Relaxed crystal structures

Sr3Al2O6 (R-3m), relaxed in r2SCAN+rVV10:
{"group": "R-3m", "cell": {"a": 11.196, "c": 13.88}, "sites": [["Sr", "3a", 0, 0, 0], ["Sr", "6c", 0, 0, 0.2456], ["Sr", "9d", 0.5, 0, 0.5], ["Sr", "9e", 0.5, 0, 0], ["Al", "18h", 0.1536, 0.8464, 0.5622], ["O", "18g", 0.2588, 0, 0.5], ["O", "18h", 0.1136, 0.8864, 0.6749], ["O", "18h", 0.2421, 0.7579, 0.5418]]}

Sr3Al2O6 (R-3c), relaxed in r2SCAN+rVV10:
{"group": "R-3c", "cell": {"a": 11.2, "c": 27.698}, "sites": [["Sr", "6a", 0, 0, 0.25], ["Sr", "12c", 0, 0, 0.1261], ["Sr", "18d", 0.5, 0, 0], ["Sr", "18e", 0.4899, 0, 0.25], ["Al", "36f", 0.0275, 0.5162, 0.636], ["O", "36f", 0.0186, 0.2647, 0.0101], ["O", "36f", 0.0887, 0.2302, 0.9131], ["O", "36f", 0.0795, 0.1837, 0.6871]]}

Sr2PaO4 (Pbam), relaxed in r2SCAN+rVV10:
{"group": "Pbam", "cell": {"a": 6.123, "b": 10.301, "c": 3.629}, "sites": [["Sr", "4g", 0.0625, 0.3203, 0], ["Pa", "2b", 0, 0, 0.5], ["O", "4g", 0.2208, 0.0487, 0], ["O", "4h", 0.1454, 0.8051, 0.5]]}

Sr2ThO4 (Pbam), no spin, relaxed in r2SCAN+rVV10:
{"group": "Pbam", "cell": {"a": 6.127, "b": 10.466, "c": 3.676}, "sites": [["Sr", "4g", 0.0573, 0.3208, 0], ["Th", "2b", 0, 0, 0.5], ["O", "4g", 0.2311, 0.0401, 0], ["O", "4h", 0.1525, 0.8013, 0.5]]}
